Relaxed structures from a DFT study of an adlayer of CH3C on Sc/Si-terminated ScSi(010) (axes c < a < b)

They can include metastable forms and reference structures, such as a clean host or a free molecule. Learned potentials proposed many of the starting structures, and made any amorphous part.

A slab (C6H9Sc32Si32), relaxed in rev-vdW-DF2 with the first 32 atoms held:
79
Lattice="10.8048 0 0 -0.896 10.7675 0 0 0 25" pbc="T T F"
Sc 0.619 0.673 6
Sc 6.022 0.673 6
Sc 3.096 3.365 6
Sc 8.499 3.365 6
Sc 0.171 6.057 6
Sc 5.574 6.057 6
Sc 2.648 8.749 6
Sc 8.051 8.749 6
Si 3.321 0.673 6.562
Si 8.723 0.673 6.562
Si 0.395 3.365 6.562
Si 5.798 3.365 6.562
Si 2.873 6.057 6.562
Si 8.275 6.057 6.562
Si -0.053 8.749 6.562
Si 5.35 8.749 6.562
Si 4.559 2.019 8.182
Si 9.961 2.019 8.182
Si 1.634 4.711 8.182
Si 7.036 4.711 8.182
Si 4.111 7.403 8.182
Si 9.514 7.403 8.182
Si 1.186 10.095 8.182
Si 6.588 10.095 8.182
Sc 1.858 2.019 8.744
Sc 7.26 2.019 8.744
Sc 4.335 4.711 8.744
Sc 9.738 4.711 8.744
Sc 1.41 7.403 8.744
Sc 6.812 7.403 8.744
Sc 3.887 10.095 8.744
Sc 9.289 10.095 8.744
Sc 7.022 4.726 10.884
Sc 4.106 7.405 10.863
Sc 4.533 1.985 10.973
Sc 9.973 2.013 11.013
Sc 1.594 4.663 10.971
Sc 9.546 7.433 10.984
Sc 1.186 10.089 11.012
Sc 6.631 10.136 10.959
Si 1.863 2.009 11.444
Si 4.267 4.641 11.41
Si 6.873 7.48 11.411
Si 9.3 10.09 11.446
Si 7.23 2.045 11.522
Si 9.708 4.738 11.527
Si 1.44 7.364 11.529
Si 3.929 10.068 11.525
Si 5.54 6.088 12.69
Si 8.404 3.447 13.149
Si 6.03 0.675 13.176
Si 0.168 6.049 13.188
Si 2.759 8.652 13.162
Si 0.628 0.665 13.306
Si 2.955 3.213 13.341
Si 8.207 8.887 13.343
Sc 3.361 0.563 13.645
Sc 8.698 0.767 13.642
Sc 3.033 5.938 13.61
Sc 5.491 8.601 13.606
Sc 0.286 3.397 13.655
Sc 5.696 3.595 13.655
Sc 8.037 6.128 13.657
Sc 0.074 8.702 13.657
C 1.748 1.897 14.419
C 9.416 10.2 14.42
C 5.749 5.888 14.502
C 5.01 6.577 15.63
H 3.889 6.412 15.715
H 5.099 7.708 15.714
H 8.913 0.566 15.793
H 3.156 0.778 15.796
C 2.287 1.531 15.786
C 8.882 10.576 15.787
H 2.71 2.4 16.319
H 8.456 9.714 16.326
H 10.519 0.294 16.44
H 1.55 1.046 16.446
H 5.372 6.24 16.616

A slab (C8H12Sc32Si32), relaxed in rev-vdW-DF2 with the first 32 atoms held:
84
Lattice="10.8048 0 0 -0.896 10.7675 0 0 0 25" pbc="T T F"
Sc 0.619 0.673 6
Sc 6.022 0.673 6
Sc 3.096 3.365 6
Sc 8.499 3.365 6
Sc 0.171 6.057 6
Sc 5.574 6.057 6
Sc 2.648 8.749 6
Sc 8.051 8.749 6
Si 3.321 0.673 6.562
Si 8.723 0.673 6.562
Si 0.395 3.365 6.562
Si 5.798 3.365 6.562
Si 2.873 6.057 6.562
Si 8.275 6.057 6.562
Si -0.053 8.749 6.562
Si 5.35 8.749 6.562
Si 4.559 2.019 8.182
Si 9.961 2.019 8.182
Si 1.634 4.711 8.182
Si 7.036 4.711 8.182
Si 4.111 7.403 8.182
Si 9.514 7.403 8.182
Si 1.186 10.095 8.182
Si 6.588 10.095 8.182
Sc 1.858 2.019 8.744
Sc 7.26 2.019 8.744
Sc 4.335 4.711 8.744
Sc 9.738 4.711 8.744
Sc 1.41 7.403 8.744
Sc 6.812 7.403 8.744
Sc 3.887 10.095 8.744
Sc 9.289 10.095 8.744
Sc 1.634 4.711 10.934
Sc 7.036 4.711 10.89
Sc 4.566 2.024 10.959
Sc 9.98 1.971 10.995
Sc 9.507 7.398 10.958
Sc 4.093 7.45 10.995
Sc 6.589 10.095 10.992
Sc 1.186 10.095 11.083
Si 3.895 10.132 11.43
Si 9.283 10.057 11.43
Si 1.859 2.023 11.487
Si 7.263 2.037 11.461
Si 4.343 4.726 11.46
Si 9.73 4.696 11.459
Si 1.41 7.399 11.487
Si 6.81 7.384 11.461
Si 3.13 3.443 13.091
Si 8.483 3.404 13.089
Si 0.137 5.979 13.089
Si 5.589 6.018 13.089
Si 5.894 0.598 13.3
Si 8.18 8.824 13.3
Si 0.48 0.541 13.372
Si 2.791 8.881 13.372
Sc 8.604 0.737 13.631
Sc 0.429 3.289 13.639
Sc 5.798 3.329 13.565
Sc 2.838 6.133 13.639
Sc 8.275 6.094 13.565
Sc 5.47 8.685 13.631
Sc 3.168 0.803 13.719
Sc 0.103 8.618 13.72
C 3.925 10.108 14.393
C 9.254 10.081 14.392
C 1.332 1.682 14.676
C 1.939 7.742 14.678
H 8.686 0.352 15.767
H 3.059 0.8 15.839
H 0.215 8.633 15.839
H 5.393 9.072 15.766
C 4.482 9.774 15.76
C 8.7 10.417 15.76
C 2.007 1.248 15.946
C 1.266 8.183 15.947
H 8.308 9.528 16.286
H 4.874 10.663 16.285
H 10.308 0.17 16.417
H 3.772 9.252 16.419
H 1.481 0.449 16.501
H 1.794 8.982 16.499
H 2.173 2.088 16.641
H 1.098 7.346 16.646

A slab (C8H12Sc32Si32), relaxed in rev-vdW-DF2 with the first 32 atoms held:
84
Lattice="10.8048 0 0 -0.896 10.7675 0 0 0 25" pbc="T T F"
Sc 0.619 0.673 6
Sc 6.022 0.673 6
Sc 3.096 3.365 6
Sc 8.499 3.365 6
Sc 0.171 6.057 6
Sc 5.574 6.057 6
Sc 2.648 8.749 6
Sc 8.051 8.749 6
Si 3.321 0.673 6.562
Si 8.723 0.673 6.562
Si 0.395 3.365 6.562
Si 5.798 3.365 6.562
Si 2.873 6.057 6.562
Si 8.275 6.057 6.562
Si -0.053 8.749 6.562
Si 5.35 8.749 6.562
Si 4.559 2.019 8.182
Si 9.961 2.019 8.182
Si 1.634 4.711 8.182
Si 7.036 4.711 8.182
Si 4.111 7.403 8.182
Si 9.514 7.403 8.182
Si 1.186 10.095 8.182
Si 6.588 10.095 8.182
Sc 1.858 2.019 8.744
Sc 7.26 2.019 8.744
Sc 4.335 4.711 8.744
Sc 9.738 4.711 8.744
Sc 1.41 7.403 8.744
Sc 6.812 7.403 8.744
Sc 3.887 10.095 8.744
Sc 9.289 10.095 8.744
Sc 9.96 2.016 10.869
Sc 4.559 2.015 11.004
Sc 1.676 4.749 10.995
Sc 7.056 4.69 10.974
Sc 9.513 7.399 10.995
Sc 6.55 10.049 10.988
Sc 1.171 10.108 10.981
Sc 4.113 7.397 11.057
Si 4.368 4.697 11.437
Si 1.396 7.426 11.438
Si 6.829 7.371 11.434
Si 3.857 10.106 11.437
Si 7.278 1.972 11.47
Si 1.841 2.06 11.47
Si 9.784 4.696 11.47
Si 9.244 10.107 11.465
Si 0.517 0.76 13.072
Si 8.594 3.272 13.068
Si 5.858 0.538 13.323
Si 3.242 3.513 13.311
Si 5.674 5.974 13.317
Si 0.301 6.211 13.32
Si 7.913 8.584 13.312
Si 2.551 8.838 13.304
Sc 8.62 0.568 13.567
Sc 3.176 0.815 13.619
Sc 5.928 3.248 13.615
Sc 0.487 3.462 13.57
Sc 8.413 5.932 13.615
Sc -0.19 8.867 13.605
Sc 2.942 6.138 13.667
Sc 5.258 8.678 13.653
C 4.512 4.759 14.413
C 6.797 7.226 14.401
C 1.438 7.592 14.418
C 3.681 10.064 14.414
H 5.683 3.397 15.789
C 4.872 4.211 15.777
H 8.219 6.158 15.8
C 7.354 6.913 15.774
C 0.856 7.945 15.768
H -0.065 8.634 15.753
H 5.027 8.907 15.812
C 4.191 9.688 15.794
H 4.016 3.713 16.265
H 0.481 7.061 16.312
H 7.789 7.805 16.259
H 4.634 10.547 16.327
H 1.552 8.488 16.428
H 3.422 9.241 16.444
H 5.271 4.964 16.474
H 6.62 6.471 16.466

A slab (C8H12Sc32Si32), relaxed in rev-vdW-DF2 with the first 32 atoms held:
84
Lattice="10.8048 0 0 -0.896 10.7675 0 0 0 25" pbc="T T F"
Sc 0.619 0.673 6
Sc 6.022 0.673 6
Sc 3.096 3.365 6
Sc 8.499 3.365 6
Sc 0.171 6.057 6
Sc 5.574 6.057 6
Sc 2.648 8.749 6
Sc 8.051 8.749 6
Si 3.321 0.673 6.562
Si 8.723 0.673 6.562
Si 0.395 3.365 6.562
Si 5.798 3.365 6.562
Si 2.873 6.057 6.562
Si 8.275 6.057 6.562
Si -0.053 8.749 6.562
Si 5.35 8.749 6.562
Si 4.559 2.019 8.182
Si 9.961 2.019 8.182
Si 1.634 4.711 8.182
Si 7.036 4.711 8.182
Si 4.111 7.403 8.182
Si 9.514 7.403 8.182
Si 1.186 10.095 8.182
Si 6.588 10.095 8.182
Sc 1.858 2.019 8.744
Sc 7.26 2.019 8.744
Sc 4.335 4.711 8.744
Sc 9.738 4.711 8.744
Sc 1.41 7.403 8.744
Sc 6.812 7.403 8.744
Sc 3.887 10.095 8.744
Sc 9.289 10.095 8.744
Sc 9.964 1.994 10.908
Sc 7.017 4.701 10.946
Sc 9.516 7.378 10.908
Sc 6.569 10.085 10.946
Sc 4.545 2.044 11.049
Sc 1.659 4.691 10.999
Sc 4.097 7.428 11.048
Sc 1.211 10.075 10.999
Si 4.348 4.746 11.428
Si 3.9 10.13 11.429
Si 1.842 2.006 11.484
Si 7.274 2.011 11.467
Si 9.741 4.685 11.46
Si 1.393 7.39 11.484
Si 6.826 7.395 11.467
Si 9.293 10.068 11.46
Si 0.54 0.633 13.096
Si 8.535 3.357 13.098
Si 0.092 6.017 13.097
Si 8.086 8.741 13.098
Si 5.932 0.549 13.323
Si 3.188 3.521 13.346
Si 5.484 5.933 13.322
Si 2.739 8.904 13.345
Sc 8.675 0.667 13.55
Sc 0.458 3.339 13.631
Sc 5.883 3.268 13.64
Sc 8.227 6.051 13.55
Sc 0.009 8.723 13.631
Sc 5.434 8.651 13.641
Sc 3.205 0.838 13.72
Sc 2.758 6.222 13.719
C 4.347 4.711 14.394
C 3.897 10.094 14.394
C 2.22 2.482 14.666
C 1.77 7.864 14.665
H 0.49 3.484 15.732
H 0.039 8.863 15.732
H 5.727 3.576 15.78
C 4.855 4.325 15.767
H 5.276 8.959 15.78
C 4.404 9.708 15.767
C 1.543 3.028 15.885
C 1.092 8.407 15.885
H 5.269 5.185 16.322
H 4.818 10.567 16.323
H 4.107 3.819 16.393
H 2.072 3.861 16.385
H 1.62 9.239 16.387
H 3.655 9.202 16.393
H 1.341 2.251 16.642
H 0.889 7.628 16.64

A slab (C8H12Sc32Si32), relaxed in rev-vdW-DF2 with the first 32 atoms held:
84
Lattice="10.8048 0 0 -0.896 10.7675 0 0 0 25" pbc="T T F"
Sc 0.619 0.673 6
Sc 6.022 0.673 6
Sc 3.096 3.365 6
Sc 8.499 3.365 6
Sc 0.171 6.057 6
Sc 5.574 6.057 6
Sc 2.648 8.749 6
Sc 8.051 8.749 6
Si 3.321 0.673 6.562
Si 8.723 0.673 6.562
Si 0.395 3.365 6.562
Si 5.798 3.365 6.562
Si 2.873 6.057 6.562
Si 8.275 6.057 6.562
Si -0.053 8.749 6.562
Si 5.35 8.749 6.562
Si 4.559 2.019 8.182
Si 9.961 2.019 8.182
Si 1.634 4.711 8.182
Si 7.036 4.711 8.182
Si 4.111 7.403 8.182
Si 9.514 7.403 8.182
Si 1.186 10.095 8.182
Si 6.588 10.095 8.182
Sc 1.858 2.019 8.744
Sc 7.26 2.019 8.744
Sc 4.335 4.711 8.744
Sc 9.738 4.711 8.744
Sc 1.41 7.403 8.744
Sc 6.812 7.403 8.744
Sc 3.887 10.095 8.744
Sc 9.289 10.095 8.744
Sc 4.562 2.016 10.928
Sc 9.954 2.026 10.931
Sc 1.637 4.708 10.928
Sc 7.029 4.718 10.931
Sc 4.104 7.41 10.931
Sc 9.517 7.4 10.928
Sc 1.178 10.102 10.931
Sc 6.592 10.091 10.928
Si 1.892 2.039 11.49
Si 7.243 1.983 11.489
Si 4.318 4.675 11.489
Si 9.772 4.731 11.49
Si 1.393 7.367 11.489
Si 6.846 7.423 11.49
Si 3.921 10.115 11.49
Si 9.273 10.059 11.489
Si 0.592 0.697 12.979
Si 8.472 3.389 12.978
Si 5.547 6.081 12.979
Si 2.622 8.773 12.978
Si 6.008 0.689 13.189
Si 3.082 3.381 13.189
Si 0.157 6.073 13.188
Si 8.037 8.765 13.189
Sc 3.198 0.63 13.673
Sc 8.755 0.8 13.67
Sc 0.272 3.322 13.674
Sc 5.83 3.492 13.671
Sc 8.152 6.014 13.673
Sc 2.905 6.184 13.67
Sc 5.226 8.706 13.674
Sc -0.021 8.876 13.671
C 1.24 0.112 14.647
C 9.119 2.805 14.647
C 6.194 5.496 14.647
C 3.268 8.188 14.647
C 0.737 0.526 16.029
C 8.612 3.215 16.028
C 5.692 5.91 16.029
C 2.762 8.599 16.028
H 10.478 0.278 16.228
H 7.547 2.966 16.224
H 4.628 5.663 16.229
H 1.697 8.35 16.224
H 0.843 1.607 16.254
H 8.715 4.295 16.257
H 5.798 6.992 16.254
H 2.865 9.68 16.256
H 1.317 0 16.809
H 9.189 2.687 16.809
H 6.272 5.385 16.809
H 3.34 8.072 16.809

A slab (C10H15Sc32Si32), relaxed in rev-vdW-DF2 with the first 32 atoms held:
89
Lattice="10.8048 0 0 -0.896 10.7675 0 0 0 25" pbc="T T F"
Sc 0.619 0.673 6
Sc 6.022 0.673 6
Sc 3.096 3.365 6
Sc 8.499 3.365 6
Sc 0.171 6.057 6
Sc 5.574 6.057 6
Sc 2.648 8.749 6
Sc 8.051 8.749 6
Si 3.321 0.673 6.562
Si 8.723 0.673 6.562
Si 0.395 3.365 6.562
Si 5.798 3.365 6.562
Si 2.873 6.057 6.562
Si 8.275 6.057 6.562
Si -0.053 8.749 6.562
Si 5.35 8.749 6.562
Si 4.559 2.019 8.182
Si 9.961 2.019 8.182
Si 1.634 4.711 8.182
Si 7.036 4.711 8.182
Si 4.111 7.403 8.182
Si 9.514 7.403 8.182
Si 1.186 10.095 8.182
Si 6.588 10.095 8.182
Sc 1.858 2.019 8.744
Sc 7.26 2.019 8.744
Sc 4.335 4.711 8.744
Sc 9.738 4.711 8.744
Sc 1.41 7.403 8.744
Sc 6.812 7.403 8.744
Sc 3.887 10.095 8.744
Sc 9.289 10.095 8.744
Sc 1.655 4.715 10.924
Sc 7.042 4.715 10.877
Sc 4.562 2.031 10.961
Sc 10.005 1.952 10.996
Sc 9.498 7.408 10.967
Sc 4.087 7.451 10.996
Sc 6.579 10.075 10.995
Sc 1.17 10.095 11.096
Si 4.344 4.729 11.448
Si 9.755 4.732 11.41
Si 3.882 10.139 11.432
Si 1.871 2.025 11.492
Si 7.248 2.012 11.453
Si 1.396 7.401 11.49
Si 6.804 7.386 11.468
Si 9.262 10.042 11.454
Si 8.563 3.358 12.901
Si 3.171 3.448 13.085
Si 0.133 5.971 13.074
Si 5.568 6.015 13.06
Si 5.872 0.579 13.294
Si 8.155 8.79 13.338
Si 0.454 0.514 13.399
Si 2.768 8.885 13.382
Sc 0.479 3.281 13.631
Sc 2.826 6.133 13.648
Sc 5.446 8.67 13.648
Sc 3.145 0.816 13.735
Sc 8.571 0.755 13.68
Sc 5.946 3.349 13.659
Sc 8.219 5.895 13.666
Sc 0.08 8.598 13.739
C 3.902 10.107 14.396
C 9.214 10.073 14.41
C 7.883 3.796 14.585
C 1.29 1.663 14.706
C 1.929 7.741 14.687
H 8.662 0.341 15.804
C 8.61 4.276 15.811
H 8.921 5.378 15.765
H 5.366 9.077 15.778
C 4.459 9.783 15.767
C 8.666 10.394 15.785
H 3.013 0.754 15.854
H 0.199 8.609 15.859
C 1.959 1.195 15.968
C 1.252 8.164 15.961
H 9.565 3.766 16.052
H 8.263 9.499 16.291
H 4.856 10.676 16.281
H 3.747 9.273 16.432
H 10.278 0.126 16.454
H 1.435 0.381 16.501
H 1.777 8.958 16.523
H 1.088 7.317 16.649
H 2.121 2.019 16.684
H 7.978 4.225 16.715

A slab (C10H15Sc32Si32), relaxed in rev-vdW-DF2 with the first 32 atoms held:
89
Lattice="10.8048 0 0 -0.896 10.7675 0 0 0 25" pbc="T T F"
Sc 0.619 0.673 6
Sc 6.022 0.673 6
Sc 3.096 3.365 6
Sc 8.499 3.365 6
Sc 0.171 6.057 6
Sc 5.574 6.057 6
Sc 2.648 8.749 6
Sc 8.051 8.749 6
Si 3.321 0.673 6.562
Si 8.723 0.673 6.562
Si 0.395 3.365 6.562
Si 5.798 3.365 6.562
Si 2.873 6.057 6.562
Si 8.275 6.057 6.562
Si -0.053 8.749 6.562
Si 5.35 8.749 6.562
Si 4.559 2.019 8.182
Si 9.961 2.019 8.182
Si 1.634 4.711 8.182
Si 7.036 4.711 8.182
Si 4.111 7.403 8.182
Si 9.514 7.403 8.182
Si 1.186 10.095 8.182
Si 6.588 10.095 8.182
Sc 1.858 2.019 8.744
Sc 7.26 2.019 8.744
Sc 4.335 4.711 8.744
Sc 9.738 4.711 8.744
Sc 1.41 7.403 8.744
Sc 6.812 7.403 8.744
Sc 3.887 10.095 8.744
Sc 9.289 10.095 8.744
Sc 9.99 2.093 10.945
Sc 9.544 7.43 10.924
Sc 6.539 10.092 10.904
Sc 4.559 1.985 11.025
Sc 1.637 4.719 11.029
Sc 7.025 4.662 10.96
Sc 4.075 7.374 11.036
Sc 1.223 10.096 11.049
Si 4.351 4.685 11.445
Si 6.767 7.33 11.405
Si 1.397 7.406 11.438
Si 3.902 10.066 11.445
Si 9.341 10.197 11.42
Si 1.851 2.016 11.451
Si 7.289 1.984 11.5
Si 9.715 4.759 11.502
Si 8.023 8.794 12.699
Si 8.499 3.372 13.115
Si 5.991 0.377 13.33
Si 3.101 3.344 13.307
Si 0.205 6.302 13.301
Si 2.654 8.726 13.329
Si 0.693 0.903 13.379
Si 5.493 5.775 13.365
Sc 8.755 0.586 13.564
Sc 5.861 3.113 13.644
Sc 0.339 3.569 13.646
Sc 8.245 6.274 13.649
Sc 3.353 0.636 13.678
Sc 2.845 6.055 13.675
Sc 5.603 8.49 13.745
Sc -0.324 8.911 13.744
C 1.903 2.193 14.422
C 4.3 4.494 14.417
C 1.405 7.598 14.396
C 3.898 9.855 14.407
C 8.106 8.476 14.506
C 7.449 9.198 15.667
H 7.598 10.316 15.739
H 3.657 0.414 15.841
C 1.407 2.611 15.79
H 5.611 3.273 15.802
H 0.605 3.434 15.801
C 4.798 4.085 15.788
H 2.515 6.247 15.829
C 1.731 7.08 15.787
H 6.324 9.091 15.783
C 3.555 10.36 15.799
H 5.319 0.055 16.303
H 0.922 1.781 16.332
H 5.271 4.923 16.329
H 0.853 6.629 16.283
H 2.183 3.041 16.441
H 4.025 3.648 16.439
H 2.149 7.846 16.46
H 3.146 9.585 16.466
H 7.824 8.827 16.636

A slab (C10H15Sc32Si32), relaxed in rev-vdW-DF2 with the first 32 atoms held:
89
Lattice="10.8048 0 0 -0.896 10.7675 0 0 0 25" pbc="T T F"
Sc 0.619 0.673 6
Sc 6.022 0.673 6
Sc 3.096 3.365 6
Sc 8.499 3.365 6
Sc 0.171 6.057 6
Sc 5.574 6.057 6
Sc 2.648 8.749 6
Sc 8.051 8.749 6
Si 3.321 0.673 6.562
Si 8.723 0.673 6.562
Si 0.395 3.365 6.562
Si 5.798 3.365 6.562
Si 2.873 6.057 6.562
Si 8.275 6.057 6.562
Si -0.053 8.749 6.562
Si 5.35 8.749 6.562
Si 4.559 2.019 8.182
Si 9.961 2.019 8.182
Si 1.634 4.711 8.182
Si 7.036 4.711 8.182
Si 4.111 7.403 8.182
Si 9.514 7.403 8.182
Si 1.186 10.095 8.182
Si 6.588 10.095 8.182
Sc 1.858 2.019 8.744
Sc 7.26 2.019 8.744
Sc 4.335 4.711 8.744
Sc 9.738 4.711 8.744
Sc 1.41 7.403 8.744
Sc 6.812 7.403 8.744
Sc 3.887 10.095 8.744
Sc 9.289 10.095 8.744
Sc 9.51 7.396 10.873
Sc 9.963 2.001 10.984
Sc 1.616 4.721 10.987
Sc 6.98 4.661 10.981
Sc 1.243 10.127 11.02
Sc 6.625 10.074 10.967
Sc 4.563 2.032 11.051
Sc 4.089 7.411 11.054
Si 1.842 2.035 11.432
Si 7.28 1.989 11.419
Si 4.301 4.732 11.442
Si 9.68 4.708 11.446
Si 3.937 10.11 11.412
Si 1.388 7.436 11.482
Si 6.822 7.353 11.472
Si 9.347 10.066 11.474
Si 0.018 6.087 13.032
Si 8.15 8.65 13.064
Si 6.127 0.599 13.298
Si 0.755 0.823 13.312
Si 8.36 3.202 13.284
Si 2.995 3.47 13.31
Si 2.841 8.932 13.334
Si 5.372 5.916 13.351
Sc 8.862 0.549 13.614
Sc 0.25 3.477 13.601
Sc 8.159 5.951 13.559
Sc 5.508 8.63 13.611
Sc 3.412 0.785 13.662
Sc 5.707 3.3 13.657
Sc 2.652 6.261 13.747
Sc 0.086 8.8 13.652
C 7.25 1.842 14.392
C 1.879 2.195 14.41
C 4.121 4.676 14.422
C 4.084 10.145 14.408
C 1.859 7.998 14.707
H 5.496 8.984 15.746
H 0.206 9.149 15.736
H 8.701 0.808 15.788
C 7.829 1.556 15.762
C 1.295 2.539 15.763
H 0.387 3.244 15.752
H 5.45 3.501 15.823
C 4.618 4.286 15.802
C 4.557 9.646 15.76
C 1.241 8.66 15.903
H 8.266 2.461 16.221
H 0.902 1.65 16.289
H 5.058 5.141 16.344
H 3.813 9.01 16.262
H 1.811 9.508 16.329
H 1.994 3.059 16.436
H 3.843 3.839 16.444
H 7.113 1.123 16.476
H 4.855 10.449 16.451
H 1.032 7.947 16.718

A slab (C10H15Sc32Si32), relaxed in rev-vdW-DF2 with the first 32 atoms held:
89
Lattice="10.8048 0 0 -0.896 10.7675 0 0 0 25" pbc="T T F"
Sc 0.619 0.673 6
Sc 6.022 0.673 6
Sc 3.096 3.365 6
Sc 8.499 3.365 6
Sc 0.171 6.057 6
Sc 5.574 6.057 6
Sc 2.648 8.749 6
Sc 8.051 8.749 6
Si 3.321 0.673 6.562
Si 8.723 0.673 6.562
Si 0.395 3.365 6.562
Si 5.798 3.365 6.562
Si 2.873 6.057 6.562
Si 8.275 6.057 6.562
Si -0.053 8.749 6.562
Si 5.35 8.749 6.562
Si 4.559 2.019 8.182
Si 9.961 2.019 8.182
Si 1.634 4.711 8.182
Si 7.036 4.711 8.182
Si 4.111 7.403 8.182
Si 9.514 7.403 8.182
Si 1.186 10.095 8.182
Si 6.588 10.095 8.182
Sc 1.858 2.019 8.744
Sc 7.26 2.019 8.744
Sc 4.335 4.711 8.744
Sc 9.738 4.711 8.744
Sc 1.41 7.403 8.744
Sc 6.812 7.403 8.744
Sc 3.887 10.095 8.744
Sc 9.289 10.095 8.744
Sc 9.51 7.397 10.872
Sc 9.963 2.001 10.985
Sc 1.616 4.722 10.987
Sc 6.98 4.662 10.981
Sc 1.242 10.128 11.02
Sc 6.625 10.076 10.967
Sc 4.563 2.034 11.051
Sc 4.089 7.413 11.054
Si 1.842 2.037 11.432
Si 7.28 1.99 11.419
Si 4.301 4.734 11.443
Si 9.68 4.709 11.445
Si 3.937 10.111 11.412
Si 1.388 7.437 11.481
Si 6.822 7.354 11.472
Si 9.347 10.067 11.475
Si 0.017 6.087 13.031
Si 8.15 8.651 13.064
Si 6.126 0.601 13.298
Si 0.755 0.825 13.314
Si 8.359 3.203 13.285
Si 2.995 3.472 13.31
Si 2.841 8.935 13.334
Si 5.372 5.918 13.352
Sc 8.862 0.551 13.613
Sc 0.249 3.478 13.601
Sc 8.159 5.953 13.559
Sc 5.508 8.632 13.613
Sc 3.411 0.787 13.661
Sc 5.706 3.302 13.658
Sc 2.651 6.264 13.749
Sc 0.085 8.8 13.652
C 7.249 1.843 14.393
C 1.879 2.197 14.41
C 4.12 4.678 14.423
C 4.083 10.147 14.407
C 1.859 8.002 14.708
H 5.501 9.001 15.749
H 0.2 9.141 15.738
H 8.705 0.813 15.787
C 7.828 1.555 15.762
C 1.296 2.544 15.763
H 0.384 3.244 15.751
H 5.45 3.502 15.822
C 4.619 4.288 15.802
C 4.553 9.65 15.76
C 1.242 8.668 15.902
H 8.258 2.46 16.226
H 0.91 1.657 16.294
H 5.061 5.143 16.343
H 3.814 9.002 16.254
H 1.805 9.527 16.316
H 1.994 3.072 16.431
H 3.845 3.842 16.446
H 7.112 1.115 16.473
H 4.835 10.453 16.457
H 1.048 7.96 16.725

A slab (C12H18Sc32Si32), relaxed in rev-vdW-DF2 with the first 32 atoms held:
94
Lattice="10.8048 0 0 -0.896 10.7675 0 0 0 25" pbc="T T F"
Sc 0.619 0.673 6
Sc 6.022 0.673 6
Sc 3.096 3.365 6
Sc 8.499 3.365 6
Sc 0.171 6.057 6
Sc 5.574 6.057 6
Sc 2.648 8.749 6
Sc 8.051 8.749 6
Si 3.321 0.673 6.562
Si 8.723 0.673 6.562
Si 0.395 3.365 6.562
Si 5.798 3.365 6.562
Si 2.873 6.057 6.562
Si 8.275 6.057 6.562
Si -0.053 8.749 6.562
Si 5.35 8.749 6.562
Si 4.559 2.019 8.182
Si 9.961 2.019 8.182
Si 1.634 4.711 8.182
Si 7.036 4.711 8.182
Si 4.111 7.403 8.182
Si 9.514 7.403 8.182
Si 1.186 10.095 8.182
Si 6.588 10.095 8.182
Sc 1.858 2.019 8.744
Sc 7.26 2.019 8.744
Sc 4.335 4.711 8.744
Sc 9.738 4.711 8.744
Sc 1.41 7.403 8.744
Sc 6.812 7.403 8.744
Sc 3.887 10.095 8.744
Sc 9.289 10.095 8.744
Sc 6.551 10.119 10.839
Sc 4.601 1.997 10.992
Sc 10.024 2.095 10.994
Sc 7.045 4.703 11.005
Sc 4.021 7.366 11.034
Sc 9.482 7.414 10.966
Sc 1.631 4.7 11.056
Sc 1.219 10.078 11.069
Si 4.357 4.687 11.439
Si 9.719 4.734 11.44
Si 1.352 7.392 11.423
Si 6.705 7.37 11.409
Si 9.323 10.185 11.421
Si 1.9 1.991 11.453
Si 7.331 2.013 11.471
Si 3.906 10.05 11.499
Si 7.915 8.855 12.713
Si 6.188 0.615 13.038
Si 3.197 3.273 13.326
Si 8.635 3.567 13.343
Si 5.425 5.879 13.332
Si 0.041 6.16 13.301
Si 0.837 0.827 13.375
Si 2.391 8.587 13.385
Sc 8.871 0.623 13.62
Sc 5.952 3.227 13.635
Sc 3.553 0.481 13.738
Sc 0.473 3.454 13.676
Sc 2.765 5.98 13.669
Sc 8.126 6.368 13.735
Sc 5.307 8.674 13.717
Sc -0.427 8.873 13.755
C 2.067 2.071 14.425
C 4.323 4.521 14.405
C 9.725 4.938 14.412
C 1.172 7.375 14.413
C 8.148 8.761 14.529
C 3.533 9.411 14.679
C 7.418 9.462 15.661
H 7.505 10.597 15.716
C 1.576 2.449 15.811
H 0.744 3.233 15.844
H 5.772 3.476 15.794
C 4.876 4.196 15.777
C 9.177 5.201 15.802
H 2.295 5.962 15.774
C 1.603 6.874 15.782
H 6.307 9.306 15.759
H 3.693 0.416 15.858
H 8.287 5.92 15.858
C 3.093 10.078 15.954
H 1.136 1.589 16.347
H 8.782 4.276 16.26
H 5.27 5.09 16.291
H 4.157 3.7 16.448
H 0.768 6.526 16.408
H 2.177 7.617 16.354
H 2.196 9.639 16.434
H 2.354 2.89 16.454
H 9.895 5.652 16.504
H 7.812 9.15 16.644
H 3.894 10.123 16.713
